Relaxed structures: Fm-3m Co2FeAl(110) on Fm-3m Co2FeSi(110)

1 cell of Co2FeAl(110) on 1 of Co2FeSi(110), with [1-10] along [1-10]; the film is strained by −1.0% and −1.0% in the plane and +1.1% along its normal. The learned potential PET-MAD placed the film on the substrate, for up to three pairs of terminations. DFT then relaxed up to 6 Å on each side of the interface, with the rest of the substrate held and the rest of the film rigid, and the same atoms of each slab alone.

The interface (6 Al, 24 Co, 12 Fe and 6 Si atoms), relaxed in r2SCAN+rVV10:
48
Lattice="3.9508 0 0 0 5.5873 0 0 0 35.84" pbc="T T F"
Si 1.975 0 6.941
Co 0 1.397 6.941
Fe 1.975 2.794 6.941
Co 0 4.19 6.941
Fe 0 0 8.916
Co 1.975 1.397 8.916
Si 0 2.794 8.916
Co 1.975 4.19 8.916
Si 1.975 0 10.892
Co 0 1.397 10.892
Fe 1.975 2.794 10.892
Co 0 4.19 10.892
Fe 3.939 0 12.866
Co 1.964 1.393 12.852
Si 3.939 2.794 12.861
Co 1.964 4.194 12.852
Si 1.95 0 14.847
Co 3.925 1.4 14.82
Fe 1.951 2.794 14.826
Co 3.925 4.188 14.82
Fe 3.918 0.001 16.824
Co 1.943 1.416 16.759
Si 3.918 2.794 16.826
Co 1.943 4.172 16.759
Co 3.913 1.416 18.744
Co 3.913 4.171 18.744
Al 1.94 0 18.801
Fe 1.936 2.794 18.822
Fe 3.902 0 20.799
Co 1.924 1.396 20.788
Al 3.898 2.794 20.802
Co 1.924 4.191 20.788
Al 1.915 0 22.808
Co 3.891 1.395 22.8
Fe 1.916 2.794 22.809
Co 3.891 4.192 22.8
Fe 3.885 0 24.811
Co 1.91 1.397 24.811
Al 3.885 2.794 24.811
Co 1.91 4.191 24.811
Al 1.91 0 26.828
Co 3.885 1.397 26.828
Fe 1.91 2.794 26.828
Co 3.885 4.191 26.828
Fe 3.885 0 28.845
Co 1.91 1.397 28.845
Al 3.885 2.794 28.845
Co 1.91 4.191 28.845

The slab of Fm-3m Co2FeSi(110) alone (12 Co, 6 Fe and 6 Si atoms), relaxed in r2SCAN+rVV10:
24
Lattice="3.9508 0 0 0 5.5873 0 0 0 23.04" pbc="T T F"
Si 1.975 0 6.582
Co 0 1.397 6.582
Fe 1.975 2.794 6.582
Co 0 4.19 6.582
Fe 0 0 8.557
Co 1.975 1.397 8.557
Si 0 2.794 8.557
Co 1.975 4.19 8.557
Si 1.975 0 10.532
Co 0 1.397 10.532
Fe 1.975 2.794 10.532
Co 0 4.19 10.532
Fe 0 0 12.505
Co 1.975 1.389 12.49
Si 0 2.794 12.503
Co 1.975 4.199 12.49
Si 1.975 0 14.521
Co 3.95 1.388 14.452
Fe 1.975 2.794 14.465
Co 0 4.2 14.452
Co 1.975 1.445 16.366
Co 1.975 4.143 16.366
Fe 3.95 0.001 16.469
Si 3.95 2.794 16.476

The strained slab of Fm-3m Co2FeAl(110) alone (6 Al, 12 Co and 6 Fe atoms), relaxed in r2SCAN+rVV10:
24
Lattice="3.9508 0 0 0 5.5873 0 0 0 24" pbc="T T F"
Al 1.702 0.008 6.92
Co 3.677 1.41 6.994
Co 3.677 4.193 6.993
Fe 1.702 2.802 7.065
Fe 3.677 0.008 8.975
Co 1.702 1.399 8.985
Al 3.678 2.802 9.012
Co 1.702 4.204 8.985
Al 1.702 0.008 11.007
Co 3.678 1.402 11
Fe 1.702 2.802 11.003
Co 3.678 4.202 11
Fe 3.678 0.008 13.009
Co 1.702 1.405 13.009
Al 3.678 2.802 13.009
Co 1.702 4.199 13.009
Al 1.702 0.008 15.026
Co 3.678 1.405 15.026
Fe 1.702 2.802 15.026
Co 3.678 4.199 15.026
Fe 3.678 0.008 17.043
Co 1.702 1.405 17.043
Al 3.678 2.802 17.043
Co 1.702 4.199 17.043
